Relaxed crystal structures

NaAg2PS4 (I-42m), relaxed in HSE06:
{"group": "I-42m", "cell": {"a": 6.117, "c": 9.76}, "sites": [["Na", "2a", 0, 0, 0], ["Ag", "4d", 0, 0.5, 0.25], ["P", "2b", 0, 0, 0.5], ["S", "8i", 0.1963, 0.1963, 0.3824]]}

NaPS3 (Cc), relaxed in HSE06:
{"group": "Cc", "cell": {"a": 6.503, "b": 14.051, "c": 5.691, "beta": 104.11}, "sites": [["Na", "4a", 0.098, 0.6284, 0.328], ["P", "4a", 0.0073, 0.0739, -0.0655], ["S", "4a", 1.1277, 0.0541, 0.6223], ["S", "4a", 0.1698, 0.1862, 0.0845], ["S", "4a", 0.6947, 0.0809, -0.1388]]}

NaAgP2S6 (P1), relaxed in HSE06:
{"group": "P1", "cell": {"a": 6.408, "b": 6.891, "c": 5.835, "alpha": 90.75, "beta": 102.77, "gamma": 71.3}, "sites": [["Na", "1a", 0.472, 0.252, 0.328], ["Ag", "1a", 0.7099, 0.7197, 0.7857], ["P", "1a", 0.9494, 0.1511, 0.9402], ["P", "1a", 0.0918, 0.8527, 0.4702], ["S", "1a", 0.0883, 0.1306, 0.6382], ["S", "1a", 0.2039, 0.9068, 0.1651], ["S", "1a", 0.9818, 0.4126, 0.0625], ["S", "1a", 0.3519, 0.6148, 0.6322], ["S", "1a", 0.6441, 0.1227, 0.8724], ["S", "1a", 0.7915, 0.819, 0.3913]]}

NaAgP2S6 (C2), relaxed in HSE06:
{"group": "C2", "cell": {"a": 6.62, "b": 14.545, "c": 5.384, "beta": 90.77}, "sites": [["Na", "2b", 0, 0.252, 0.5], ["Ag", "2a", 0, 0.7563, 0], ["P", "2a", 0, 0.0804, 0], ["P", "2b", 0, 0.9258, 0.5], ["S", "4c", 0.1803, 0.0045, 0.2575], ["S", "4c", 0.2199, 0.1446, 0.8205], ["S", "4c", 0.7947, 0.8589, 0.2965]]}

NaPS3 (Cm), relaxed in HSE06:
{"group": "Cm", "cell": {"a": 13.268, "b": 3.415, "c": 5.707, "beta": 118.35}, "sites": [["Na", "2a", 0.198, 0, 0.857], ["P", "2a", -0.0041, 0, 0.0619], ["S", "2a", -0.0345, 0.5, 0.7846], ["S", "2a", 0.159, 0, 0.3251], ["S", "2a", 0.8794, 0, 0.1813]]}

NaAgP2S6 (C2), relaxed in HSE06:
{"group": "C2", "cell": {"a": 11.286, "b": 7.568, "c": 6.951, "beta": 125.72}, "sites": [["Na", "2b", 0, 0.25, 0.5], ["Ag", "2b", 0, 0.7653, 0.5], ["P", "4c", 0.15, 0.0084, 0.2132], ["S", "4c", 0.1962, 0.9944, 0.537], ["S", "4c", 0.3164, 0.0197, 0.1893], ["S", "2a", 0, 0.2132, 0], ["S", "2a", 0, 0.805, 0]]}

NaAgP2S6 (F222), relaxed in HSE06:
{"group": "F222", "cell": {"a": 16.519, "b": 8.249, "c": 8.857}, "sites": [["Na", "4d", 0.25, 0.25, 0.75], ["Ag", "4c", 0.25, 0.25, 0.25], ["P", "8e", 0.0872, 0, 0], ["S", "8f", 0, 0.1878, 0], ["S", "16k", 0.1494, 0.0092, 0.1923]]}
